Relaxed structures from a DFT study of B at the coincidence interface of Cu(111) with Ru(0001)

They can include metastable forms and reference structures, such as a clean host or a free molecule. Learned potentials proposed many of the starting structures, and made any amorphous part.

A periodic cell (BCu90Ru48), relaxed in r2SCAN with the first 25 atoms held:
139
Lattice="8.8487 2.1895 0 -6.3205 6.5684 0 0 0 23.3596" pbc="T T T"
Ru 1.865 1.82 19.224
Ru -0.64 2.51 19.224
Ru 6.286 2.876 19.211
Ru 3.736 3.631 19.201
Ru 1.248 4.398 19.211
Ru -1.245 5.075 19.206
Ru 5.706 5.415 19.201
Ru -3.764 5.81 19.211
Ru 3.176 6.228 19.201
Ru -6.305 6.564 19.224
Ru 0.625 6.946 19.206
Ru -1.931 7.631 19.206
Cu 0.414 1.442 21.442
Cu 3.009 1.428 21.478
Cu 5.542 1.465 21.459
Cu 1.751 3.516 21.503
Cu -0.872 3.696 21.478
Cu 6.797 3.752 21.503
Cu 0.398 5.747 21.459
Cu -4.779 5.815 21.503
Cu -2.171 5.871 21.459
Cu 1.633 7.959 21.478
Cu 4.341 3.645 21.597
Cu -3.459 3.742 21.597
Cu 2.886 5.696 21.597
Cu 1.662 0.722 0.186
Cu -2.14 2.911 0.23
Cu 0.376 2.882 0.184
Cu 2.943 2.886 0.231
Cu 5.5 2.88 0.243
Cu 7.994 2.878 0.186
Cu 1.625 5.042 0.235
Cu -3.414 5.132 0.241
Cu -0.896 5.09 0.197
Cu 0.4 7.244 0.198
Cu -2.114 7.29 0.202
Cu 2.91 7.256 0.226
Cu 4.188 5.081 0.283
Cu -0.888 2.142 2.274
Cu 6.711 2.137 2.289
Cu 1.64 2.15 2.28
Cu 4.179 2.153 2.298
Cu 0.36 4.33 2.275
Cu 2.898 4.337 2.3
Cu 5.44 4.335 2.303
Cu -2.158 4.351 2.289
Cu -5.937 6.532 2.274
Cu -0.886 6.532 2.276
Cu 1.642 6.521 2.282
Cu 4.173 6.542 2.298
Cu -3.409 6.554 2.29
Cu -0.907 3.601 4.344
Cu 1.623 3.591 4.343
Cu -4.689 5.804 4.347
Cu 0.365 5.787 4.337
Cu 2.898 5.795 4.347
Cu 0.361 1.407 4.356
Cu 2.906 1.409 4.385
Cu 5.421 1.406 4.37
Cu -3.428 3.605 4.352
Cu 4.153 3.603 4.36
Cu 6.688 3.596 4.356
Cu -2.161 5.806 4.363
Cu 1.631 7.977 4.353
Cu 1.611 0.688 6.432
Cu 7.911 2.841 6.444
Cu -2.183 2.864 6.415
Cu 0.325 2.858 6.409
Cu 2.863 2.865 6.42
Cu 5.399 2.872 6.413
Cu 1.628 5.048 6.383
Cu -3.448 5.058 6.396
Cu -0.903 5.065 6.405
Cu 4.144 5.058 6.421
Cu 0.355 7.215 6.418
Cu 2.897 7.256 6.409
Cu -2.114 7.216 6.532
Cu 0.334 4.348 8.411
Cu -2.153 4.355 8.423
Cu 1.646 6.532 8.417
Cu 6.511 1.978 8.493
Cu -0.99 2.092 8.494
Cu 1.531 2.165 8.502
Cu 4.035 2.159 8.482
Cu 5.371 4.309 8.488
Cu 2.852 4.357 8.481
Cu -6.014 6.518 8.514
Cu -3.473 6.526 8.476
Cu 4.157 6.517 8.496
B -1.286 6.747 8.632
Cu 0.158 5.989 10.223
Cu -2.24 5.699 10.412
Cu 5.112 1.408 10.506
Cu -0.845 3.613 10.492
Cu 1.57 3.747 10.542
Cu 0.272 1.421 10.589
Cu 2.679 1.36 10.569
Cu 4.008 3.634 10.595
Cu 6.553 3.583 10.561
Cu -4.778 5.731 10.568
Cu 5.419 5.733 10.565
Cu 2.768 5.894 10.568
Cu 1.461 8.071 10.563
Ru 1.481 0.371 12.816
Ru 3.414 2.187 12.827
Ru 0.828 2.874 12.807
Ru 7.813 3.252 12.814
Ru -1.714 3.638 12.824
Ru 5.288 4.011 12.826
Ru 2.748 4.694 12.828
Ru 0.218 5.423 12.761
Ru -2.316 6.224 12.83
Ru 4.618 6.57 12.826
Ru 2.139 7.257 12.832
Ru -0.357 8.014 12.83
Ru 1.902 1.813 14.94
Ru -0.633 2.537 14.932
Ru 6.322 2.903 14.942
Ru 1.268 4.36 14.925
Ru -1.258 5.092 14.893
Ru -3.786 5.823 14.928
Ru 0.643 6.903 14.912
Ru -1.886 7.653 14.925
Ru 2.536 8.738 14.941
Ru 3.797 3.638 14.962
Ru 5.687 5.453 14.953
Ru 3.17 6.177 14.956
Ru 3.369 2.168 17.1
Ru 0.838 2.907 17.096
Ru 7.792 3.262 17.097
Ru -1.683 3.632 17.095
Ru 5.262 3.988 17.116
Ru 2.729 4.732 17.114
Ru 0.205 5.459 17.071
Ru -2.307 6.184 17.075
Ru 4.644 6.552 17.113
Ru -4.839 6.916 17.097
Ru 2.104 7.282 17.094
Ru -0.422 8 17.075

A slab (Cu90Ru48), relaxed in r2SCAN with the first 25 atoms held:
138
Lattice="8.8487 2.1895 0 -6.3205 6.5684 0 0 0 34.05" pbc="T T F"
Ru 1.865 1.82 12.896
Ru -0.639 2.51 12.896
Ru 6.286 2.876 12.884
Ru 3.737 3.631 12.874
Ru 1.248 4.398 12.884
Ru -1.245 5.075 12.879
Ru 5.706 5.415 12.874
Ru -3.764 5.81 12.884
Ru 3.176 6.228 12.874
Ru -6.305 6.564 12.896
Ru 0.625 6.947 12.879
Ru -1.93 7.631 12.879
Cu 0.414 1.442 15.114
Cu 5.542 1.466 15.132
Cu 0.399 5.747 15.132
Cu -2.17 5.872 15.132
Cu 3.009 1.429 15.15
Cu 1.751 3.516 15.176
Cu -0.872 3.696 15.15
Cu 6.798 3.752 15.176
Cu -4.779 5.815 15.176
Cu 1.633 7.959 15.15
Cu 4.342 3.646 15.269
Cu -3.458 3.742 15.269
Cu 2.887 5.697 15.269
Ru 3.356 2.174 6.507
Ru 0.827 2.9 6.507
Ru 7.784 3.263 6.507
Ru -1.7 3.627 6.507
Ru 5.253 3.995 6.51
Ru 2.726 4.726 6.509
Ru 0.198 5.454 6.504
Ru -2.331 6.185 6.504
Ru 4.624 6.55 6.51
Ru -4.857 6.917 6.507
Ru 2.098 7.28 6.507
Ru -0.433 8.009 6.504
Ru 1.884 1.807 8.611
Ru -0.643 2.535 8.611
Ru 6.308 2.902 8.605
Ru 3.78 3.633 8.604
Ru 1.255 4.361 8.605
Ru -1.275 5.088 8.598
Ru 5.677 5.453 8.604
Ru -3.804 5.819 8.605
Ru 3.152 6.186 8.603
Ru 0.623 6.916 8.598
Ru -1.909 7.646 8.598
Ru 2.519 8.74 8.611
Ru 3.36 2.171 10.774
Ru 0.832 2.907 10.78
Ru 7.784 3.262 10.781
Ru -1.691 3.63 10.775
Ru 5.254 3.989 10.788
Ru 2.728 4.734 10.787
Ru 0.201 5.462 10.752
Ru -2.319 6.185 10.752
Ru 4.636 6.55 10.786
Ru -4.848 6.915 10.78
Ru 2.099 7.283 10.775
Ru -0.433 8.005 10.753
Cu 1.682 0.729 17.214
Cu 0.393 2.889 17.213
Cu 8.015 2.883 17.212
Cu -0.877 5.095 17.229
Cu 0.42 7.248 17.229
Cu -2.093 7.295 17.229
Cu -2.122 2.916 17.258
Cu 2.962 2.894 17.258
Cu 5.521 2.886 17.271
Cu 1.644 5.048 17.27
Cu -3.394 5.135 17.271
Cu 4.206 5.086 17.315
Cu 2.93 7.26 17.257
Cu 6.751 2.147 19.311
Cu -0.855 2.153 19.299
Cu 1.669 2.169 19.3
Cu 4.213 2.165 19.317
Cu 0.393 4.344 19.309
Cu 2.934 4.348 19.333
Cu 5.476 4.345 19.332
Cu -2.125 4.356 19.315
Cu -5.901 6.543 19.3
Cu -0.852 6.54 19.303
Cu 1.677 6.532 19.315
Cu 4.205 6.55 19.332
Cu -3.379 6.562 19.31
Cu 0.407 1.427 21.37
Cu 2.935 1.433 21.376
Cu 5.47 1.424 21.376
Cu -3.383 3.614 21.384
Cu -0.859 3.613 21.371
Cu 1.668 3.617 21.379
Cu 4.203 3.615 21.387
Cu 6.734 3.609 21.378
Cu -4.647 5.811 21.379
Cu -2.121 5.809 21.372
Cu 0.408 5.806 21.374
Cu 2.939 5.808 21.387
Cu 1.679 7.993 21.382
Cu 1.663 0.693 23.438
Cu -2.119 2.88 23.437
Cu 0.403 2.884 23.437
Cu 2.933 2.884 23.441
Cu 5.47 2.877 23.442
Cu 7.993 2.879 23.45
Cu -3.388 5.072 23.436
Cu -0.859 5.075 23.432
Cu 1.67 5.08 23.442
Cu 4.201 5.073 23.445
Cu -2.124 7.261 23.436
Cu 0.41 7.262 23.449
Cu 2.934 7.264 23.454
Cu -0.859 2.137 25.497
Cu 1.669 2.143 25.489
Cu 4.198 2.149 25.489
Cu 6.745 2.133 25.533
Cu -2.124 4.334 25.485
Cu 0.406 4.337 25.484
Cu 2.928 4.336 25.492
Cu 5.461 4.33 25.488
Cu -5.936 6.514 25.534
Cu -3.392 6.527 25.484
Cu -0.854 6.529 25.494
Cu 1.668 6.547 25.534
Cu 4.189 6.528 25.5
Cu 0.415 1.437 27.51
Cu 2.923 1.414 27.537
Cu 5.435 1.413 27.508
Cu -3.391 3.609 27.538
Cu -0.864 3.598 27.536
Cu 1.671 3.612 27.538
Cu 4.2 3.596 27.539
Cu 6.713 3.626 27.509
Cu -4.628 5.792 27.508
Cu -2.118 5.792 27.534
Cu 0.389 5.772 27.506
Cu 2.945 5.773 27.511

A slab (Cu90Ru48), relaxed in r2SCAN with the first 25 atoms held:
138
Lattice="8.8487 2.1895 0 -6.3205 6.5684 0 0 0 34.05" pbc="T T F"
Ru 1.865 1.82 12.896
Ru -0.639 2.51 12.896
Ru 6.286 2.876 12.884
Ru 3.737 3.631 12.874
Ru 1.248 4.398 12.884
Ru -1.245 5.075 12.879
Ru 5.706 5.415 12.874
Ru -3.764 5.81 12.884
Ru 3.176 6.228 12.874
Ru -6.305 6.564 12.896
Ru 0.625 6.947 12.879
Ru -1.93 7.631 12.879
Cu 0.414 1.442 15.114
Cu 5.542 1.466 15.132
Cu 0.399 5.747 15.132
Cu -2.17 5.872 15.132
Cu 3.009 1.429 15.15
Cu 1.751 3.516 15.176
Cu -0.872 3.696 15.15
Cu 6.798 3.752 15.176
Cu -4.779 5.815 15.176
Cu 1.633 7.959 15.15
Cu 4.342 3.646 15.269
Cu -3.458 3.742 15.269
Cu 2.887 5.697 15.269
Ru 3.356 2.173 6.507
Ru 0.827 2.9 6.507
Ru 7.784 3.263 6.507
Ru -1.699 3.627 6.507
Ru 5.254 3.994 6.51
Ru 2.726 4.726 6.51
Ru 0.198 5.454 6.504
Ru -2.33 6.185 6.504
Ru 4.624 6.549 6.51
Ru -4.857 6.917 6.507
Ru 2.098 7.28 6.507
Ru -0.433 8.009 6.504
Ru 1.884 1.807 8.612
Ru -0.643 2.534 8.612
Ru 6.309 2.902 8.606
Ru 3.78 3.632 8.604
Ru 1.255 4.361 8.605
Ru -1.275 5.087 8.599
Ru 5.677 5.453 8.604
Ru -3.803 5.819 8.605
Ru 3.152 6.185 8.604
Ru 0.624 6.916 8.598
Ru -1.909 7.646 8.599
Ru 2.519 8.74 8.611
Ru 3.361 2.171 10.774
Ru 0.832 2.906 10.78
Ru 7.784 3.261 10.781
Ru -1.691 3.629 10.775
Ru 5.254 3.989 10.788
Ru 2.728 4.734 10.787
Ru 0.201 5.461 10.753
Ru -2.319 6.185 10.752
Ru 4.636 6.549 10.787
Ru -4.848 6.915 10.78
Ru 2.1 7.282 10.775
Ru -0.433 8.005 10.754
Cu 1.681 0.728 17.214
Cu 0.393 2.888 17.215
Cu 8.015 2.882 17.214
Cu -0.878 5.093 17.231
Cu 0.418 7.246 17.229
Cu -2.095 7.293 17.23
Cu -2.122 2.914 17.258
Cu 2.96 2.893 17.257
Cu 5.52 2.885 17.268
Cu 1.643 5.046 17.271
Cu -3.396 5.133 17.272
Cu 4.204 5.085 17.315
Cu 2.928 7.258 17.258
Cu 6.748 2.147 19.306
Cu -0.856 2.152 19.301
Cu 1.669 2.168 19.302
Cu 4.211 2.165 19.312
Cu 0.39 4.341 19.314
Cu 2.929 4.347 19.333
Cu 5.472 4.345 19.329
Cu -2.127 4.352 19.318
Cu -5.901 6.541 19.3
Cu -0.855 6.537 19.305
Cu 1.671 6.53 19.318
Cu 4.201 6.548 19.334
Cu -3.381 6.559 19.311
Cu 0.408 1.426 21.369
Cu 2.937 1.428 21.376
Cu 5.465 1.423 21.369
Cu -3.391 3.611 21.387
Cu -0.862 3.609 21.381
Cu 1.662 3.615 21.385
Cu 4.196 3.613 21.38
Cu 6.729 3.61 21.372
Cu -4.649 5.809 21.386
Cu -2.124 5.802 21.374
Cu 0.402 5.8 21.381
Cu 2.93 5.805 21.385
Cu 1.675 7.995 21.375
Cu 1.667 0.699 23.442
Cu -2.122 2.883 23.44
Cu 2.921 2.883 23.44
Cu 5.459 2.879 23.428
Cu 7.992 2.891 23.435
Cu -3.387 5.067 23.445
Cu 4.182 5.067 23.443
Cu -2.118 7.252 23.434
Cu 0.405 7.252 23.435
Cu 2.926 7.258 23.446
Cu 0.401 2.898 23.456
Cu -0.85 5.059 23.451
Cu 1.648 5.062 23.456
Cu 4.184 2.148 25.48
Cu 6.719 2.134 25.479
Cu -0.851 2.162 25.484
Cu 1.65 2.167 25.485
Cu -2.101 4.33 25.485
Cu 2.901 4.334 25.486
Cu 5.464 4.335 25.482
Cu -5.919 6.529 25.492
Cu -3.387 6.517 25.491
Cu -0.853 6.498 25.48
Cu 1.649 6.5 25.485
Cu 4.185 6.519 25.494
Cu 0.396 1.42 27.518
Cu 2.918 1.418 27.515
Cu 5.452 1.406 27.51
Cu -3.382 3.605 27.518
Cu -0.842 3.613 27.486
Cu 1.639 3.614 27.486
Cu 4.189 3.604 27.513
Cu 6.724 3.599 27.512
Cu -4.658 5.79 27.533
Cu -2.119 5.788 27.516
Cu 0.398 5.762 27.483
Cu 2.92 5.783 27.518
Cu 1.662 7.968 27.516

A slab (BCu91Ru48), relaxed in r2SCAN with the first 25 atoms held:
140
Lattice="8.8487 2.1895 0 -6.3205 6.5684 0 0 0 34.05" pbc="T T F"
Ru 1.866 1.82 12.896
Ru -0.639 2.51 12.896
Ru 6.286 2.876 12.884
Ru 3.737 3.631 12.874
Ru 1.248 4.398 12.884
Ru -1.245 5.075 12.879
Ru 5.706 5.415 12.874
Ru -3.764 5.81 12.884
Ru 3.176 6.228 12.874
Ru -6.305 6.564 12.896
Ru 0.625 6.947 12.879
Ru -1.93 7.631 12.879
Cu 0.414 1.442 15.114
Cu 5.542 1.466 15.132
Cu 0.399 5.747 15.132
Cu -2.17 5.871 15.132
Cu 3.009 1.429 15.15
Cu 1.751 3.516 15.176
Cu -0.872 3.696 15.15
Cu 6.798 3.752 15.176
Cu -4.779 5.815 15.176
Cu 1.633 7.959 15.15
Cu 4.342 3.646 15.269
Cu -3.458 3.742 15.269
Cu 2.887 5.697 15.269
B 0.623 6.911 5.25
Ru 5.828 1.508 6.436
Ru 0.175 5.365 6.436
Ru 2.186 7.303 6.439
Ru -1.055 1.101 6.52
Ru 3.355 2.178 6.509
Ru 0.829 2.893 6.51
Ru -1.698 3.621 6.51
Ru 5.252 4 6.511
Ru 2.748 4.706 6.52
Ru -2.354 6.179 6.516
Ru 4.633 6.551 6.513
Ru -4.847 6.918 6.51
Ru 1.886 1.806 8.623
Ru -0.641 2.535 8.61
Ru 6.31 2.901 8.609
Ru 3.781 3.633 8.6
Ru 1.256 4.362 8.608
Ru -1.273 5.088 8.602
Ru 5.678 5.453 8.617
Ru -3.802 5.819 8.603
Ru 3.153 6.186 8.604
Ru 0.625 6.916 8.598
Ru -1.907 7.646 8.6
Ru 2.52 8.74 8.613
Ru 0.203 5.463 10.749
Ru -0.431 8.004 10.749
Ru 3.364 2.172 10.773
Ru 0.833 2.908 10.78
Ru 7.784 3.259 10.793
Ru -1.689 3.631 10.774
Ru 5.255 3.988 10.787
Ru 2.727 4.736 10.799
Ru -2.316 6.185 10.765
Ru 4.635 6.551 10.787
Ru -4.847 6.914 10.779
Ru 2.099 7.283 10.77
Cu 1.681 0.729 17.214
Cu 0.393 2.889 17.213
Cu 8.016 2.883 17.212
Cu -0.877 5.095 17.229
Cu 0.42 7.249 17.229
Cu -2.094 7.296 17.229
Cu -2.122 2.916 17.258
Cu 2.962 2.894 17.258
Cu 5.521 2.888 17.27
Cu 1.644 5.047 17.269
Cu -3.395 5.136 17.271
Cu 4.206 5.087 17.315
Cu 2.929 7.26 17.258
Cu 6.75 2.15 19.31
Cu -0.855 2.154 19.299
Cu 1.67 2.17 19.299
Cu 4.213 2.168 19.315
Cu 0.392 4.344 19.309
Cu 2.933 4.349 19.332
Cu 5.475 4.347 19.333
Cu -2.125 4.357 19.316
Cu -5.9 6.544 19.299
Cu -0.852 6.542 19.303
Cu 1.676 6.531 19.315
Cu 4.205 6.55 19.333
Cu -3.378 6.564 19.31
Cu 0.409 1.426 21.369
Cu 2.936 1.433 21.375
Cu 5.468 1.426 21.375
Cu -3.383 3.616 21.387
Cu -0.861 3.612 21.375
Cu 1.666 3.616 21.378
Cu 4.201 3.616 21.386
Cu 6.733 3.611 21.379
Cu -4.645 5.811 21.379
Cu -2.12 5.809 21.375
Cu 0.406 5.804 21.375
Cu 2.937 5.806 21.387
Cu 1.679 7.992 21.375
Cu 1.67 0.698 23.44
Cu -2.122 2.883 23.444
Cu 0.404 2.884 23.439
Cu 2.933 2.886 23.443
Cu 5.463 2.884 23.443
Cu 7.992 2.884 23.44
Cu -3.386 5.076 23.443
Cu -0.859 5.073 23.439
Cu 1.668 5.074 23.443
Cu 4.198 5.075 23.448
Cu -2.122 7.265 23.439
Cu 0.407 7.263 23.439
Cu 2.935 7.265 23.444
Cu -0.861 2.147 25.499
Cu 1.667 2.147 25.498
Cu 4.195 2.147 25.499
Cu 6.724 2.147 25.498
Cu -2.125 4.337 25.499
Cu 0.402 4.336 25.498
Cu 2.931 4.337 25.501
Cu 5.46 4.336 25.501
Cu -5.917 6.527 25.499
Cu -3.389 6.527 25.498
Cu -0.861 6.526 25.497
Cu 1.667 6.526 25.499
Cu 4.196 6.527 25.502
Cu 0.403 1.414 27.54
Cu 2.931 1.415 27.54
Cu 5.46 1.414 27.54
Cu -3.389 3.604 27.542
Cu -0.861 3.604 27.54
Cu 1.667 3.604 27.541
Cu 4.196 3.604 27.542
Cu 6.724 3.603 27.541
Cu -4.653 5.794 27.541
Cu -2.125 5.794 27.54
Cu 0.403 5.793 27.539
Cu 2.931 5.794 27.542
Cu 1.667 7.983 27.54

A slab (BCu91Ru48), relaxed in r2SCAN with the first 25 atoms held:
140
Lattice="8.8487 2.1895 0 -6.3205 6.5684 0 0 0 34.05" pbc="T T F"
Ru 1.866 1.82 12.896
Ru -0.639 2.51 12.896
Ru 6.286 2.876 12.884
Ru 3.737 3.631 12.874
Ru 1.248 4.398 12.884
Ru -1.245 5.075 12.879
Ru 5.706 5.415 12.874
Ru -3.764 5.81 12.884
Ru 3.176 6.228 12.874
Ru -6.305 6.564 12.896
Ru 0.625 6.947 12.879
Ru -1.93 7.631 12.879
Cu 0.414 1.442 15.114
Cu 5.542 1.466 15.132
Cu 0.399 5.747 15.132
Cu -2.17 5.871 15.132
Cu 3.009 1.429 15.15
Cu 1.751 3.516 15.176
Cu -0.872 3.696 15.15
Cu 6.798 3.752 15.176
Cu -4.779 5.815 15.176
Cu 1.633 7.959 15.15
Cu 4.342 3.646 15.269
Cu -3.458 3.742 15.269
Cu 2.887 5.697 15.269
B 0.408 1.441 5.188
Ru 0.848 2.97 6.416
Ru 7.718 3.245 6.422
Ru -4.803 6.867 6.416
Ru 3.374 2.178 6.508
Ru -1.708 3.64 6.507
Ru 5.252 3.997 6.519
Ru 2.733 4.73 6.52
Ru 0.2 5.46 6.512
Ru -2.323 6.184 6.515
Ru 4.627 6.545 6.518
Ru 2.095 7.264 6.506
Ru -0.435 8.008 6.515
Ru 1.885 1.808 8.598
Ru -0.64 2.534 8.6
Ru 3.778 3.634 8.605
Ru -1.269 5.087 8.599
Ru 5.679 5.449 8.603
Ru 3.156 6.189 8.603
Ru 0.624 6.921 8.598
Ru -1.91 7.644 8.6
Ru 2.522 8.742 8.6
Ru 6.301 2.901 8.655
Ru 1.259 4.37 8.652
Ru -3.796 5.812 8.652
Ru 3.358 2.17 10.772
Ru 0.832 2.904 10.772
Ru 7.789 3.263 10.773
Ru -1.688 3.627 10.771
Ru 5.253 3.992 10.792
Ru 2.732 4.735 10.791
Ru 0.199 5.464 10.759
Ru -2.315 6.186 10.758
Ru 4.635 6.547 10.792
Ru -4.849 6.918 10.772
Ru 2.102 7.287 10.771
Ru -0.433 8.002 10.759
Cu 1.681 0.729 17.213
Cu 0.393 2.889 17.213
Cu 8.016 2.883 17.212
Cu -0.877 5.096 17.23
Cu 0.42 7.249 17.23
Cu -2.094 7.295 17.229
Cu -2.122 2.917 17.257
Cu 2.962 2.894 17.257
Cu 5.521 2.888 17.27
Cu 1.644 5.048 17.27
Cu -3.395 5.136 17.271
Cu 4.206 5.087 17.315
Cu 2.929 7.26 17.257
Cu 6.75 2.15 19.31
Cu -0.855 2.154 19.299
Cu 1.67 2.17 19.299
Cu 4.213 2.168 19.315
Cu 0.392 4.344 19.309
Cu 2.933 4.349 19.332
Cu 5.475 4.347 19.333
Cu -2.125 4.357 19.316
Cu -5.9 6.544 19.299
Cu -0.852 6.542 19.304
Cu 1.676 6.532 19.315
Cu -3.378 6.564 19.31
Cu 4.205 6.55 19.333
Cu 0.409 1.426 21.369
Cu 2.935 1.433 21.375
Cu 5.468 1.427 21.375
Cu -3.384 3.616 21.387
Cu -0.861 3.612 21.375
Cu 1.666 3.616 21.379
Cu 4.201 3.616 21.386
Cu 6.732 3.611 21.379
Cu -4.645 5.811 21.38
Cu -2.121 5.809 21.375
Cu 0.406 5.804 21.375
Cu 2.937 5.806 21.387
Cu 1.679 7.993 21.375
Cu 1.669 0.698 23.44
Cu -2.123 2.883 23.444
Cu 0.404 2.884 23.44
Cu 2.932 2.886 23.444
Cu 5.463 2.884 23.443
Cu 7.992 2.884 23.44
Cu -3.386 5.076 23.444
Cu -0.86 5.073 23.439
Cu 1.668 5.074 23.443
Cu 4.197 5.075 23.448
Cu -2.123 7.265 23.439
Cu 0.406 7.263 23.439
Cu 2.935 7.265 23.444
Cu -0.862 2.146 25.5
Cu 1.666 2.148 25.499
Cu 4.195 2.147 25.499
Cu 6.724 2.147 25.498
Cu -2.126 4.337 25.5
Cu 0.402 4.336 25.498
Cu 2.93 4.337 25.502
Cu 5.459 4.336 25.502
Cu -5.917 6.527 25.5
Cu -3.39 6.527 25.498
Cu -0.862 6.526 25.496
Cu 1.667 6.526 25.499
Cu 4.196 6.527 25.502
Cu 0.402 1.415 27.542
Cu 2.931 1.415 27.541
Cu 5.459 1.414 27.54
Cu -3.389 3.604 27.543
Cu -0.862 3.604 27.541
Cu 1.666 3.604 27.542
Cu 4.195 3.604 27.543
Cu 6.723 3.603 27.542
Cu -4.653 5.794 27.542
Cu -2.125 5.794 27.54
Cu 0.402 5.793 27.54
Cu 2.931 5.794 27.542
Cu 1.667 7.983 27.541

A slab (BCu90Ru48), relaxed in r2SCAN with the first 25 atoms held:
139
Lattice="8.8487 2.1895 0 -6.3205 6.5684 0 0 0 34.05" pbc="T T F"
Ru 1.866 1.82 12.896
Ru -0.639 2.51 12.896
Ru 6.286 2.876 12.884
Ru 3.737 3.631 12.874
Ru 1.248 4.398 12.884
Ru -1.245 5.075 12.879
Ru 5.706 5.415 12.874
Ru -3.764 5.81 12.884
Ru 3.176 6.228 12.874
Ru -6.305 6.564 12.896
Ru 0.625 6.947 12.879
Ru -1.93 7.631 12.879
Cu 0.414 1.442 15.114
Cu 5.542 1.466 15.132
Cu 0.399 5.747 15.132
Cu -2.17 5.871 15.132
Cu 3.009 1.429 15.15
Cu 1.751 3.516 15.176
Cu -0.872 3.696 15.15
Cu 6.798 3.752 15.176
Cu -4.779 5.815 15.176
Cu 1.633 7.959 15.15
Cu 4.342 3.646 15.269
Cu -3.458 3.742 15.269
Cu 2.887 5.697 15.269
Ru 3.356 2.173 6.508
Ru 0.827 2.9 6.508
Ru 7.784 3.263 6.508
Ru -1.699 3.627 6.508
Ru 5.253 3.994 6.511
Ru 2.726 4.726 6.511
Ru 0.198 5.454 6.504
Ru -2.33 6.185 6.505
Ru 4.624 6.549 6.511
Ru -4.857 6.917 6.508
Ru 2.098 7.28 6.508
Ru -0.433 8.009 6.505
Ru 1.884 1.807 8.612
Ru -0.643 2.534 8.613
Ru 6.308 2.902 8.607
Ru 3.779 3.632 8.605
Ru 1.254 4.361 8.606
Ru -1.275 5.087 8.599
Ru 5.677 5.453 8.605
Ru -3.804 5.819 8.607
Ru 3.151 6.186 8.604
Ru 0.623 6.916 8.599
Ru -1.909 7.646 8.599
Ru 2.518 8.74 8.612
Ru 3.361 2.171 10.775
Ru 0.832 2.907 10.78
Ru 7.784 3.262 10.781
Ru -1.691 3.63 10.775
Ru 5.254 3.989 10.788
Ru 2.728 4.734 10.787
Ru 0.201 5.462 10.753
Ru -2.319 6.185 10.753
Ru 4.636 6.549 10.787
Ru -4.848 6.915 10.78
Ru 2.1 7.283 10.775
Ru -0.433 8.005 10.754
Cu 1.681 0.729 17.21
Cu 0.392 2.89 17.215
Cu 8.014 2.884 17.214
Cu -0.877 5.097 17.229
Cu -2.094 7.296 17.229
Cu 0.419 7.25 17.229
Cu -2.123 2.917 17.259
Cu 2.961 2.894 17.257
Cu 5.52 2.889 17.27
Cu 1.643 5.047 17.271
Cu -3.395 5.136 17.27
Cu 4.206 5.086 17.315
Cu 2.929 7.261 17.256
Cu -0.857 2.157 19.303
Cu 1.67 2.17 19.298
Cu 4.215 2.17 19.315
Cu 6.748 2.153 19.313
Cu 0.392 4.345 19.312
Cu 2.934 4.347 19.334
Cu 5.475 4.349 19.337
Cu -2.123 4.36 19.316
Cu -5.9 6.547 19.296
Cu -0.85 6.546 19.305
Cu 1.676 6.533 19.312
Cu -3.376 6.566 19.308
Cu 4.206 6.551 19.328
Cu 0.406 1.428 21.369
Cu 2.938 1.436 21.373
Cu 5.468 1.432 21.383
Cu -3.384 3.618 21.386
Cu -0.861 3.614 21.381
Cu 1.667 3.609 21.379
Cu 4.204 3.611 21.398
Cu 6.729 3.615 21.388
Cu -4.641 5.814 21.366
Cu -2.117 5.814 21.374
Cu 0.408 5.807 21.374
Cu 2.94 5.801 21.377
Cu 1.677 7.997 21.37
Cu 1.671 0.702 23.428
Cu 0.4 2.884 23.448
Cu 7.985 2.887 23.445
Cu -3.382 5.084 23.434
Cu -0.856 5.078 23.442
Cu 1.669 5.066 23.43
Cu 4.2 5.063 23.447
Cu -2.124 7.27 23.444
Cu 0.406 7.27 23.441
Cu 2.944 7.259 23.408
Cu -2.13 2.888 23.452
Cu 2.935 2.882 23.458
Cu 5.48 2.873 23.485
Cu 1.645 2.148 25.511
Cu -0.876 2.172 25.501
Cu 4.2 2.158 25.519
Cu 2.916 4.34 25.509
Cu 5.463 4.321 25.52
Cu -2.13 4.352 25.502
Cu 0.397 4.366 25.505
Cu -5.91 6.514 25.452
Cu -3.403 6.538 25.502
Cu -0.881 6.546 25.493
Cu 1.683 6.533 25.451
Cu 4.218 6.511 25.472
Cu 6.8 2.109 25.631
B 1.951 7.827 27.137
Cu 0.292 1.3 27.511
Cu 2.883 1.424 27.544
Cu -3.405 3.621 27.545
Cu -0.862 3.641 27.537
Cu 1.621 3.613 27.536
Cu -4.736 5.787 27.529
Cu -2.146 5.817 27.536
Cu 2.885 5.87 27.531
Cu 0.445 5.959 27.505
Cu 5.412 1.458 27.565
Cu 4.145 3.644 27.554
Cu 6.683 3.628 27.569
